Relaxed structures from a DFT study of the reaction BH* → B* + H* (decomposition of an adsorbed fragment; the group's H moves to a surface Si atom that is bonded to its site) bridging neighbouring atoms of two dimers in one row (Si and Si) on otherwise clean Si(001)-2×1

They can include metastable forms and reference structures, such as a clean host or a free molecule. Learned potentials proposed many of the starting structures, and made any amorphous part.

A slab (BH33Si112), relaxed in r2SCAN+rVV10 with the first 64 atoms held:
146
Lattice="15.3748 0 0 0 15.3748 0 0 0 22.5" pbc="T T F"
H 1.922 0.789 6
H 5.766 0.789 6
H 9.609 0.789 6
H 13.453 0.789 6
H 1.922 3.055 6
H 5.766 3.055 6
H 9.609 3.055 6
H 13.453 3.055 6
H 1.922 4.633 6
H 5.766 4.633 6
H 9.609 4.633 6
H 13.453 4.633 6
H 1.922 6.899 6
H 5.766 6.899 6
H 9.609 6.899 6
H 13.453 6.899 6
H 1.922 8.476 6
H 5.766 8.476 6
H 9.609 8.476 6
H 13.453 8.476 6
H 1.922 10.742 6
H 5.766 10.742 6
H 9.609 10.742 6
H 13.453 10.742 6
H 1.922 12.32 6
H 5.766 12.32 6
H 9.609 12.32 6
H 13.453 12.32 6
H 1.922 14.586 6
H 5.766 14.586 6
H 9.609 14.586 6
H 13.453 14.586 6
Si 1.922 1.922 6.968
Si 5.766 1.922 6.968
Si 9.609 1.922 6.968
Si 13.453 1.922 6.968
Si 1.922 5.766 6.968
Si 5.766 5.766 6.968
Si 9.609 5.766 6.968
Si 13.453 5.766 6.968
Si 1.922 9.609 6.968
Si 5.766 9.609 6.968
Si 9.609 9.609 6.968
Si 13.453 9.609 6.968
Si 1.922 13.453 6.968
Si 5.766 13.453 6.968
Si 9.609 13.453 6.968
Si 13.453 13.453 6.968
Si 0 1.922 8.327
Si 3.844 1.922 8.327
Si 7.687 1.922 8.327
Si 11.531 1.922 8.327
Si 0 5.766 8.327
Si 3.844 5.766 8.327
Si 7.687 5.766 8.327
Si 11.531 5.766 8.327
Si 0 9.609 8.327
Si 3.844 9.609 8.327
Si 7.687 9.609 8.327
Si 11.531 9.609 8.327
Si 0 13.453 8.327
Si 3.844 13.453 8.327
Si 7.687 13.453 8.327
Si 11.531 13.453 8.327
Si 15.309 0.001 9.682
Si 3.908 3.845 9.686
Si 15.353 3.843 9.684
Si 7.666 3.85 9.691
Si 11.571 3.853 9.7
Si 3.844 7.678 9.665
Si 7.633 7.688 9.676
Si 11.558 7.68 9.674
Si 15.316 7.685 9.674
Si 3.899 11.541 9.664
Si 7.686 11.528 9.69
Si 11.604 11.535 9.677
Si 15.369 11.535 9.678
Si 3.873 15.369 9.7
Si 7.63 15.371 9.695
Si 11.528 15.369 9.702
Si 1.948 3.84 10.938
Si 1.891 7.686 10.938
Si 9.597 7.692 10.928
Si 1.959 11.537 10.938
Si 1.891 15.373 10.939
Si 9.613 3.864 10.985
Si 9.664 11.55 10.951
Si 9.563 15.344 10.992
Si 13.421 0.003 11.14
Si 13.474 3.841 11.141
Si 5.718 7.661 11.093
Si 13.435 7.687 11.126
Si 13.498 11.549 11.125
Si 5.777 11.56 11.103
Si 5.795 3.838 11.155
Si 5.755 15.349 11.173
Si 9.71 9.603 12.238
Si 1.917 1.92 12.266
Si 9.59 1.923 12.285
Si 1.913 5.763 12.262
Si 9.564 5.818 12.317
Si 1.94 9.611 12.258
Si 9.576 13.422 12.349
Si 1.925 13.454 12.273
Si 5.693 9.605 12.419
Si 13.462 5.769 12.538
Si 13.509 9.618 12.507
Si 13.452 13.46 12.549
Si 5.765 1.912 12.563
Si 13.442 1.924 12.555
Si 5.742 5.777 12.553
Si 5.803 13.418 12.605
Si 7.763 9.61 13.481
Si 0.1 1.816 13.802
Si 7.784 1.795 13.83
Si 3.73 2.022 13.801
Si 11.406 2.022 13.801
Si 3.72 5.652 13.801
Si 11.436 5.688 13.798
Si 0.107 5.877 13.805
Si 0.132 9.511 13.788
Si 3.752 9.719 13.796
Si 11.53 9.784 13.787
Si 3.745 13.336 13.806
Si 11.439 13.341 13.817
Si 0.104 13.563 13.804
Si 7.729 5.919 13.877
Si 7.817 13.351 13.93
Si 0.987 3.843 14.536
Si 2.857 7.691 14.524
Si 10.713 7.769 14.507
Si 1.002 11.541 14.535
Si 2.852 15.364 14.538
Si 8.638 3.856 14.576
Si 10.547 15.353 14.55
Si 8.609 11.332 15.032
Si 8.432 7.889 15.069
Si 10.87 3.863 15.219
Si 8.336 15.314 15.228
Si 0.627 0.002 15.259
Si 3.21 3.837 15.263
Si 0.636 7.699 15.255
Si 3.226 11.526 15.265
Si 10.994 11.524 15.286
B 7.656 9.675 15.579
H 6.481 9.687 15.817

A slab (BH35Si112), relaxed in r2SCAN+rVV10 with the first 64 atoms held:
148
Lattice="15.3748 0 0 0 15.3748 0 0 0 22.5" pbc="T T F"
H 1.922 0.789 6
H 5.766 0.789 6
H 9.609 0.789 6
H 13.453 0.789 6
H 1.922 3.055 6
H 5.766 3.055 6
H 9.609 3.055 6
H 13.453 3.055 6
H 1.922 4.633 6
H 5.766 4.633 6
H 9.609 4.633 6
H 13.453 4.633 6
H 1.922 6.899 6
H 5.766 6.899 6
H 9.609 6.899 6
H 13.453 6.899 6
H 1.922 8.476 6
H 5.766 8.476 6
H 9.609 8.476 6
H 13.453 8.476 6
H 1.922 10.742 6
H 5.766 10.742 6
H 9.609 10.742 6
H 13.453 10.742 6
H 1.922 12.32 6
H 5.766 12.32 6
H 9.609 12.32 6
H 13.453 12.32 6
H 1.922 14.586 6
H 5.766 14.586 6
H 9.609 14.586 6
H 13.453 14.586 6
Si 1.922 1.922 6.968
Si 5.766 1.922 6.968
Si 9.609 1.922 6.968
Si 13.453 1.922 6.968
Si 1.922 5.766 6.968
Si 5.766 5.766 6.968
Si 9.609 5.766 6.968
Si 13.453 5.766 6.968
Si 1.922 9.609 6.968
Si 5.766 9.609 6.968
Si 9.609 9.609 6.968
Si 13.453 9.609 6.968
Si 1.922 13.453 6.968
Si 5.766 13.453 6.968
Si 9.609 13.453 6.968
Si 13.453 13.453 6.968
Si 0 1.922 8.327
Si 3.844 1.922 8.327
Si 7.687 1.922 8.327
Si 11.531 1.922 8.327
Si 0 5.766 8.327
Si 3.844 5.766 8.327
Si 7.687 5.766 8.327
Si 11.531 5.766 8.327
Si 0 9.609 8.327
Si 3.844 9.609 8.327
Si 7.687 9.609 8.327
Si 11.531 9.609 8.327
Si 0 13.453 8.327
Si 3.844 13.453 8.327
Si 7.687 13.453 8.327
Si 11.531 13.453 8.327
Si 15.311 0.002 9.679
Si 3.911 3.846 9.691
Si 7.671 3.847 9.695
Si 15.349 3.844 9.688
Si 11.568 3.852 9.703
Si 3.851 7.679 9.67
Si 7.639 7.688 9.679
Si 11.563 7.679 9.672
Si 15.321 7.683 9.674
Si 3.893 11.541 9.663
Si 7.671 11.532 9.677
Si 11.596 11.537 9.673
Si 15.363 11.534 9.679
Si 3.872 15.371 9.698
Si 7.633 15.37 9.698
Si 11.528 15.368 9.7
Si 1.891 0.002 10.938
Si 1.948 3.844 10.939
Si 1.895 7.684 10.94
Si 9.604 7.668 10.929
Si 1.953 11.535 10.938
Si 9.643 11.537 10.927
Si 9.613 3.865 10.995
Si 9.569 15.343 10.998
Si 13.423 0.008 11.134
Si 13.468 3.85 11.149
Si 5.729 7.665 11.103
Si 13.443 7.674 11.124
Si 13.486 11.536 11.123
Si 5.77 11.562 11.1
Si 5.801 3.849 11.161
Si 5.754 15.363 11.172
Si 9.718 9.602 12.197
Si 1.912 1.923 12.266
Si 9.593 1.917 12.294
Si 1.918 5.764 12.268
Si 9.599 5.802 12.332
Si 1.945 9.61 12.26
Si 9.554 13.401 12.329
Si 1.918 13.455 12.265
Si 5.71 9.615 12.426
Si 13.51 9.605 12.503
Si 13.464 13.457 12.53
Si 5.767 1.922 12.571
Si 13.442 1.923 12.554
Si 5.766 5.786 12.572
Si 13.44 5.77 12.561
Si 5.78 13.43 12.591
Si 7.798 9.624 13.471
Si 11.493 9.602 13.722
Si 0.096 1.819 13.803
Si 7.792 1.829 13.836
Si 3.725 2.03 13.803
Si 11.414 2.029 13.817
Si 3.731 5.656 13.803
Si 11.407 5.731 13.824
Si 0.101 5.879 13.803
Si 0.132 9.502 13.787
Si 3.759 9.72 13.796
Si 3.73 13.345 13.803
Si 11.438 13.4 13.776
Si 0.103 13.564 13.801
Si 7.765 5.935 13.896
Si 7.79 13.389 13.917
Si 2.839 -0.001 14.536
Si 0.981 3.849 14.539
Si 2.865 7.693 14.53
Si 0.994 11.535 14.528
Si 10.515 0.011 14.559
Si 8.687 3.877 14.587
Si 10.886 7.72 14.973
Si 8.451 11.349 15.038
Si 10.833 11.469 14.975
Si 8.505 7.911 15.056
Si 10.909 3.871 15.222
Si 8.312 15.334 15.23
Si 0.615 0.003 15.262
Si 3.205 3.843 15.264
Si 0.641 7.695 15.256
Si 3.216 11.53 15.258
B 7.62 9.614 15.598
H 6.434 9.601 15.779
H 11.42 7.777 16.365
H 11.398 11.463 16.355

A slab (BH33Si112), relaxed in r2SCAN+rVV10 with the first 64 atoms held:
146
Lattice="15.3748 0 0 0 15.3748 0 0 0 22.5" pbc="T T F"
H 1.922 0.789 6
H 5.766 0.789 6
H 9.609 0.789 6
H 13.453 0.789 6
H 1.922 3.055 6
H 5.766 3.055 6
H 9.609 3.055 6
H 13.453 3.055 6
H 1.922 4.633 6
H 5.766 4.633 6
H 9.609 4.633 6
H 13.453 4.633 6
H 1.922 6.899 6
H 5.766 6.899 6
H 9.609 6.899 6
H 13.453 6.899 6
H 1.922 8.476 6
H 5.766 8.476 6
H 9.609 8.476 6
H 13.453 8.476 6
H 1.922 10.742 6
H 5.766 10.742 6
H 9.609 10.742 6
H 13.453 10.742 6
H 1.922 12.32 6
H 5.766 12.32 6
H 9.609 12.32 6
H 13.453 12.32 6
H 1.922 14.586 6
H 5.766 14.586 6
H 9.609 14.586 6
H 13.453 14.586 6
Si 1.922 1.922 6.968
Si 5.766 1.922 6.968
Si 9.609 1.922 6.968
Si 13.453 1.922 6.968
Si 1.922 5.766 6.968
Si 5.766 5.766 6.968
Si 9.609 5.766 6.968
Si 13.453 5.766 6.968
Si 1.922 9.609 6.968
Si 5.766 9.609 6.968
Si 9.609 9.609 6.968
Si 13.453 9.609 6.968
Si 1.922 13.453 6.968
Si 5.766 13.453 6.968
Si 9.609 13.453 6.968
Si 13.453 13.453 6.968
Si 0 1.922 8.327
Si 3.844 1.922 8.327
Si 7.687 1.922 8.327
Si 11.531 1.922 8.327
Si 0 5.766 8.327
Si 3.844 5.766 8.327
Si 7.687 5.766 8.327
Si 11.531 5.766 8.327
Si 0 9.609 8.327
Si 3.844 9.609 8.327
Si 7.687 9.609 8.327
Si 11.531 9.609 8.327
Si 0 13.453 8.327
Si 3.844 13.453 8.327
Si 7.687 13.453 8.327
Si 11.531 13.453 8.327
Si 15.313 0.002 9.679
Si 3.91 3.846 9.688
Si 7.669 3.847 9.692
Si 15.35 3.843 9.688
Si 11.567 3.852 9.705
Si 3.851 7.678 9.668
Si 7.644 7.689 9.683
Si 11.561 7.679 9.675
Si 15.322 7.683 9.673
Si 3.891 11.542 9.661
Si 7.675 11.532 9.68
Si 11.593 11.537 9.676
Si 15.363 11.534 9.678
Si 3.872 15.371 9.696
Si 7.631 15.37 9.694
Si 11.528 15.367 9.701
Si 1.892 0.002 10.938
Si 1.949 3.842 10.939
Si 1.896 7.685 10.938
Si 9.608 7.674 10.942
Si 1.953 11.535 10.937
Si 9.645 11.541 10.941
Si 9.61 3.867 10.995
Si 9.565 15.344 10.993
Si 13.425 0.008 11.133
Si 13.47 3.844 11.149
Si 5.728 7.664 11.098
Si 13.443 7.672 11.124
Si 13.487 11.538 11.124
Si 5.769 11.563 11.094
Si 5.799 3.849 11.157
Si 5.753 15.362 11.167
Si 9.711 9.607 12.223
Si 1.918 1.922 12.268
Si 9.588 1.918 12.286
Si 1.92 5.764 12.266
Si 9.594 5.803 12.34
Si 1.945 9.61 12.259
Si 9.549 13.408 12.338
Si 1.922 13.456 12.266
Si 5.699 9.616 12.415
Si 13.523 9.605 12.5
Si 13.475 13.46 12.531
Si 5.766 1.922 12.563
Si 13.444 1.92 12.558
Si 5.766 5.785 12.567
Si 13.45 5.766 12.558
Si 5.781 13.429 12.587
Si 7.772 9.628 13.471
Si 11.521 9.602 13.734
Si 0.103 1.817 13.805
Si 7.787 1.823 13.827
Si 3.733 2.03 13.805
Si 11.407 2.015 13.807
Si 3.734 5.656 13.8
Si 11.421 5.703 13.817
Si 0.108 5.877 13.804
Si 0.138 9.499 13.791
Si 3.758 9.72 13.793
Si 3.735 13.342 13.801
Si 11.451 13.415 13.777
Si 0.112 13.565 13.806
Si 7.758 5.935 13.897
Si 7.782 13.391 13.92
Si 0.992 3.846 14.536
Si 2.866 7.692 14.527
Si 1.002 11.533 14.529
Si 2.854 15.373 14.541
Si 10.497 0.006 14.562
Si 8.669 3.871 14.581
Si 10.859 7.703 14.89
Si 10.806 11.481 14.909
Si 8.442 11.352 15.039
Si 8.505 7.909 15.054
Si 10.891 3.854 15.21
Si 8.289 15.336 15.24
Si 0.628 0.004 15.265
Si 3.216 3.844 15.265
Si 0.644 7.692 15.261
Si 3.225 11.528 15.259
B 7.621 9.611 15.587
H 6.44 9.594 15.796

A slab (BH33Si112), relaxed in r2SCAN+rVV10 with the first 64 atoms held:
146
Lattice="15.3748 0 0 0 15.3748 0 0 0 22.5" pbc="T T F"
H 1.922 0.789 6
H 5.766 0.789 6
H 9.609 0.789 6
H 13.453 0.789 6
H 1.922 3.055 6
H 5.766 3.055 6
H 9.609 3.055 6
H 13.453 3.055 6
H 1.922 4.633 6
H 5.766 4.633 6
H 9.609 4.633 6
H 13.453 4.633 6
H 1.922 6.899 6
H 5.766 6.899 6
H 9.609 6.899 6
H 13.453 6.899 6
H 1.922 8.476 6
H 5.766 8.476 6
H 9.609 8.476 6
H 13.453 8.476 6
H 1.922 10.742 6
H 5.766 10.742 6
H 9.609 10.742 6
H 13.453 10.742 6
H 1.922 12.32 6
H 5.766 12.32 6
H 9.609 12.32 6
H 13.453 12.32 6
H 1.922 14.586 6
H 5.766 14.586 6
H 9.609 14.586 6
H 13.453 14.586 6
Si 1.922 1.922 6.968
Si 5.766 1.922 6.968
Si 9.609 1.922 6.968
Si 13.453 1.922 6.968
Si 1.922 5.766 6.968
Si 5.766 5.766 6.968
Si 9.609 5.766 6.968
Si 13.453 5.766 6.968
Si 1.922 9.609 6.968
Si 5.766 9.609 6.968
Si 9.609 9.609 6.968
Si 13.453 9.609 6.968
Si 1.922 13.453 6.968
Si 5.766 13.453 6.968
Si 9.609 13.453 6.968
Si 13.453 13.453 6.968
Si 0 1.922 8.327
Si 3.844 1.922 8.327
Si 7.687 1.922 8.327
Si 11.531 1.922 8.327
Si 0 5.766 8.327
Si 3.844 5.766 8.327
Si 7.687 5.766 8.327
Si 11.531 5.766 8.327
Si 0 9.609 8.327
Si 3.844 9.609 8.327
Si 7.687 9.609 8.327
Si 11.531 9.609 8.327
Si 0 13.453 8.327
Si 3.844 13.453 8.327
Si 7.687 13.453 8.327
Si 11.531 13.453 8.327
Si 3.874 -0.001 9.699
Si 15.317 -0.001 9.678
Si 3.898 3.849 9.686
Si 7.651 3.848 9.686
Si 11.551 3.849 9.707
Si 15.337 3.843 9.693
Si 3.872 7.682 9.682
Si 7.654 7.685 9.689
Si 11.59 7.678 9.66
Si 15.334 7.686 9.672
Si 3.88 11.536 9.662
Si 7.66 11.529 9.669
Si 11.594 11.542 9.672
Si 15.343 11.533 9.689
Si 7.648 15.372 9.701
Si 11.546 15.367 9.695
Si 1.894 0.002 10.942
Si 1.939 3.844 10.94
Si 1.906 7.686 10.941
Si 9.643 7.658 10.915
Si 1.941 11.532 10.939
Si 9.631 11.535 10.909
Si 9.581 3.867 10.987
Si 9.595 15.352 10.993
Si 5.753 7.67 11.134
Si 13.459 7.685 11.12
Si 5.762 11.544 11.091
Si 13.435 15.371 11.136
Si 5.764 0.006 11.166
Si 13.449 3.846 11.156
Si 5.782 3.861 11.153
Si 13.463 11.535 11.153
Si 9.758 9.595 12.158
Si 1.914 1.923 12.27
Si 9.59 1.924 12.292
Si 1.92 5.765 12.269
Si 9.582 5.798 12.326
Si 1.935 9.61 12.264
Si 9.598 13.403 12.308
Si 1.906 13.452 12.266
Si 13.445 5.781 12.546
Si 5.721 9.626 12.469
Si 13.465 9.595 12.533
Si 5.734 13.427 12.547
Si 5.762 1.943 12.566
Si 13.443 1.912 12.552
Si 5.779 5.78 12.596
Si 13.432 13.46 12.562
Si 7.868 9.595 13.455
Si 0.097 1.814 13.804
Si 11.414 1.842 13.807
Si 3.728 2.041 13.808
Si 7.781 2.056 13.83
Si 3.731 5.657 13.807
Si 0.099 5.882 13.798
Si 11.425 5.913 13.815
Si 0.114 9.5 13.79
Si 11.449 9.506 13.789
Si 3.746 9.722 13.807
Si 3.715 13.34 13.803
Si 7.743 13.335 13.833
Si 11.39 13.484 13.817
Si 0.093 13.563 13.807
Si 7.809 5.768 13.889
Si 2.854 0.006 14.537
Si 0.972 3.848 14.536
Si 10.553 3.889 14.542
Si 2.857 7.69 14.536
Si 0.983 11.532 14.533
Si 8.652 0.006 14.578
Si 8.517 7.815 15.002
Si 8.487 11.373 14.976
Si 10.898 11.467 14.951
Si 10.87 15.359 15.176
Si 0.631 0.001 15.261
Si 3.194 3.849 15.269
Si 8.339 3.884 15.259
Si 0.633 7.694 15.257
Si 10.96 7.738 15.293
Si 3.208 11.531 15.269
B 7.997 9.579 15.561
H 11.35 11.447 16.373

A slab (BH33Si112), relaxed in r2SCAN+rVV10 with the first 64 atoms held:
146
Lattice="15.3748 0 0 0 15.3748 0 0 0 22.5" pbc="T T F"
H 1.922 0.789 6
H 5.766 0.789 6
H 9.609 0.789 6
H 13.453 0.789 6
H 1.922 3.055 6
H 5.766 3.055 6
H 9.609 3.055 6
H 13.453 3.055 6
H 1.922 4.633 6
H 5.766 4.633 6
H 9.609 4.633 6
H 13.453 4.633 6
H 1.922 6.899 6
H 5.766 6.899 6
H 9.609 6.899 6
H 13.453 6.899 6
H 1.922 8.476 6
H 5.766 8.476 6
H 9.609 8.476 6
H 13.453 8.476 6
H 1.922 10.742 6
H 5.766 10.742 6
H 9.609 10.742 6
H 13.453 10.742 6
H 1.922 12.32 6
H 5.766 12.32 6
H 9.609 12.32 6
H 13.453 12.32 6
H 1.922 14.586 6
H 5.766 14.586 6
H 9.609 14.586 6
H 13.453 14.586 6
Si 1.922 1.922 6.968
Si 5.766 1.922 6.968
Si 9.609 1.922 6.968
Si 13.453 1.922 6.968
Si 1.922 5.766 6.968
Si 5.766 5.766 6.968
Si 9.609 5.766 6.968
Si 13.453 5.766 6.968
Si 1.922 9.609 6.968
Si 5.766 9.609 6.968
Si 9.609 9.609 6.968
Si 13.453 9.609 6.968
Si 1.922 13.453 6.968
Si 5.766 13.453 6.968
Si 9.609 13.453 6.968
Si 13.453 13.453 6.968
Si 0 1.922 8.327
Si 3.844 1.922 8.327
Si 7.687 1.922 8.327
Si 11.531 1.922 8.327
Si 0 5.766 8.327
Si 3.844 5.766 8.327
Si 7.687 5.766 8.327
Si 11.531 5.766 8.327
Si 0 9.609 8.327
Si 3.844 9.609 8.327
Si 7.687 9.609 8.327
Si 11.531 9.609 8.327
Si 0 13.453 8.327
Si 3.844 13.453 8.327
Si 7.687 13.453 8.327
Si 11.531 13.453 8.327
Si 7.644 0 9.688
Si 3.912 3.847 9.69
Si 7.661 3.847 9.687
Si 15.344 3.844 9.691
Si 11.548 3.851 9.704
Si 3.866 7.684 9.681
Si 7.664 7.684 9.685
Si 11.574 7.678 9.66
Si 15.322 7.691 9.683
Si 3.896 11.538 9.662
Si 7.684 11.532 9.677
Si 11.594 11.539 9.668
Si 15.338 11.53 9.683
Si 3.88 15.367 9.705
Si 11.524 15.369 9.691
Si 15.316 15.371 9.682
Si 1.95 3.84 10.939
Si 9.641 7.678 10.935
Si 1.941 11.527 10.918
Si 9.655 11.54 10.934
Si 9.589 3.874 10.997
Si 1.899 7.684 10.954
Si 9.574 15.346 10.994
Si 1.894 15.372 10.954
Si 13.418 -0.001 11.117
Si 13.453 3.853 11.141
Si 5.754 7.656 11.106
Si 13.435 7.689 11.125
Si 13.463 11.524 11.143
Si 5.778 11.552 11.092
Si 5.773 0.005 11.164
Si 5.795 3.852 11.162
Si 9.753 9.609 12.197
Si 1.921 1.921 12.281
Si 9.542 1.922 12.282
Si 1.921 5.759 12.278
Si 9.571 5.808 12.332
Si 1.925 9.631 12.27
Si 1.911 13.424 12.266
Si 9.571 13.411 12.326
Si 5.764 9.608 12.42
Si 13.444 1.917 12.522
Si 13.424 5.777 12.542
Si 13.388 9.597 12.544
Si 13.398 13.462 12.523
Si 5.797 1.931 12.579
Si 5.793 5.782 12.585
Si 5.827 13.433 12.555
Si 7.856 9.606 13.471
Si 3.799 9.636 13.749
Si 3.778 13.435 13.745
Si 0.086 1.825 13.791
Si 11.421 1.919 13.767
Si 3.754 2.053 13.809
Si 3.748 5.646 13.803
Si 0.084 5.865 13.787
Si 11.417 5.914 13.821
Si 0.052 9.481 13.762
Si 11.406 13.309 13.823
Si 0.047 13.576 13.771
Si 7.807 1.918 13.86
Si 7.799 5.808 13.899
Si 11.411 9.617 13.868
Si 7.81 13.41 13.901
Si 2.836 0.046 14.529
Si 0.974 3.846 14.537
Si 10.488 3.911 14.541
Si 2.846 7.657 14.53
Si 10.471 15.31 14.542
Si 0.766 11.527 14.552
Si 8.502 7.831 15.029
Si 8.524 11.384 15.022
Si 3.115 11.535 14.961
Si 0.61 0.001 15.233
Si 8.284 3.856 15.185
Si 0.62 7.688 15.229
Si 10.926 7.748 15.244
Si 8.267 15.361 15.204
Si 3.198 3.85 15.271
Si 10.948 11.479 15.269
B 7.967 9.612 15.545
H 3.474 11.532 16.405

A slab (BH33Si112), relaxed in r2SCAN+rVV10 with the first 64 atoms held:
146
Lattice="15.3748 0 0 0 15.3748 0 0 0 22.5" pbc="T T F"
H 1.922 0.789 6
H 5.766 0.789 6
H 9.609 0.789 6
H 13.453 0.789 6
H 1.922 3.055 6
H 5.766 3.055 6
H 9.609 3.055 6
H 13.453 3.055 6
H 1.922 4.633 6
H 5.766 4.633 6
H 9.609 4.633 6
H 13.453 4.633 6
H 1.922 6.899 6
H 5.766 6.899 6
H 9.609 6.899 6
H 13.453 6.899 6
H 1.922 8.476 6
H 5.766 8.476 6
H 9.609 8.476 6
H 13.453 8.476 6
H 1.922 10.742 6
H 5.766 10.742 6
H 9.609 10.742 6
H 13.453 10.742 6
H 1.922 12.32 6
H 5.766 12.32 6
H 9.609 12.32 6
H 13.453 12.32 6
H 1.922 14.586 6
H 5.766 14.586 6
H 9.609 14.586 6
H 13.453 14.586 6
Si 1.922 1.922 6.968
Si 5.766 1.922 6.968
Si 9.609 1.922 6.968
Si 13.453 1.922 6.968
Si 1.922 5.766 6.968
Si 5.766 5.766 6.968
Si 9.609 5.766 6.968
Si 13.453 5.766 6.968
Si 1.922 9.609 6.968
Si 5.766 9.609 6.968
Si 9.609 9.609 6.968
Si 13.453 9.609 6.968
Si 1.922 13.453 6.968
Si 5.766 13.453 6.968
Si 9.609 13.453 6.968
Si 13.453 13.453 6.968
Si 0 1.922 8.327
Si 3.844 1.922 8.327
Si 7.687 1.922 8.327
Si 11.531 1.922 8.327
Si 0 5.766 8.327
Si 3.844 5.766 8.327
Si 7.687 5.766 8.327
Si 11.531 5.766 8.327
Si 0 9.609 8.327
Si 3.844 9.609 8.327
Si 7.687 9.609 8.327
Si 11.531 9.609 8.327
Si 0 13.453 8.327
Si 3.844 13.453 8.327
Si 7.687 13.453 8.327
Si 11.531 13.453 8.327
Si 3.876 0 9.697
Si 15.328 -0.001 9.682
Si 3.906 3.846 9.687
Si 7.654 3.848 9.69
Si 15.351 3.842 9.687
Si 11.549 3.852 9.705
Si 3.863 7.678 9.674
Si 7.657 7.685 9.686
Si 11.578 7.68 9.666
Si 15.34 7.687 9.679
Si 3.879 11.54 9.661
Si 7.673 11.531 9.682
Si 11.591 11.537 9.674
Si 15.347 11.532 9.679
Si 7.639 15.373 9.693
Si 11.532 15.366 9.697
Si 1.949 3.841 10.941
Si 9.636 7.672 10.934
Si 1.934 11.532 10.934
Si 9.648 11.536 10.939
Si 9.587 3.874 10.995
Si 1.912 7.69 10.957
Si 9.575 15.343 10.995
Si 1.905 15.373 10.956
Si 13.459 3.842 11.132
Si 5.743 7.658 11.106
Si 13.453 7.684 11.118
Si 13.47 11.533 11.135
Si 5.759 11.559 11.089
Si 13.432 15.372 11.121
Si 5.76 0.009 11.161
Si 5.785 3.851 11.162
Si 9.702 9.6 12.209
Si 1.919 1.925 12.277
Si 9.532 1.921 12.283
Si 1.922 5.76 12.272
Si 9.547 5.812 12.339
Si 1.906 9.623 12.267
Si 1.886 13.441 12.266
Si 9.55 13.403 12.338
Si 5.715 9.615 12.417
Si 13.458 1.915 12.53
Si 13.466 5.765 12.528
Si 13.49 9.6 12.522
Si 13.467 13.463 12.535
Si 5.774 1.932 12.581
Si 5.768 5.78 12.583
Si 5.776 13.441 12.552
Si 7.788 9.601 13.491
Si 0.096 1.821 13.805
Si 11.419 1.915 13.767
Si 3.734 2.046 13.819
Si 3.731 5.644 13.814
Si 11.447 5.816 13.784
Si 0.103 5.865 13.799
Si 0.122 9.54 13.789
Si 3.755 9.649 13.759
Si 11.48 9.587 13.768
Si 3.731 13.42 13.754
Si 11.446 13.407 13.792
Si 0.106 13.521 13.797
Si 7.793 1.927 13.855
Si 7.766 5.815 13.907
Si 7.759 13.403 13.893
Si 2.806 0.04 14.533
Si 0.981 3.843 14.543
Si 2.818 7.656 14.526
Si 10.437 3.871 14.552
Si 10.42 15.343 14.56
Si 0.673 11.529 14.896
Si 10.783 11.486 14.924
Si 10.809 7.712 14.984
Si 8.404 11.371 15.023
Si 3.056 11.534 14.999
Si 8.415 7.843 15.054
Si 8.242 3.858 15.208
Si 0.605 7.699 15.225
Si 0.593 15.364 15.232
Si 8.222 15.359 15.195
Si 3.202 3.846 15.282
B 7.801 9.606 15.563
H 3.614 11.533 16.38
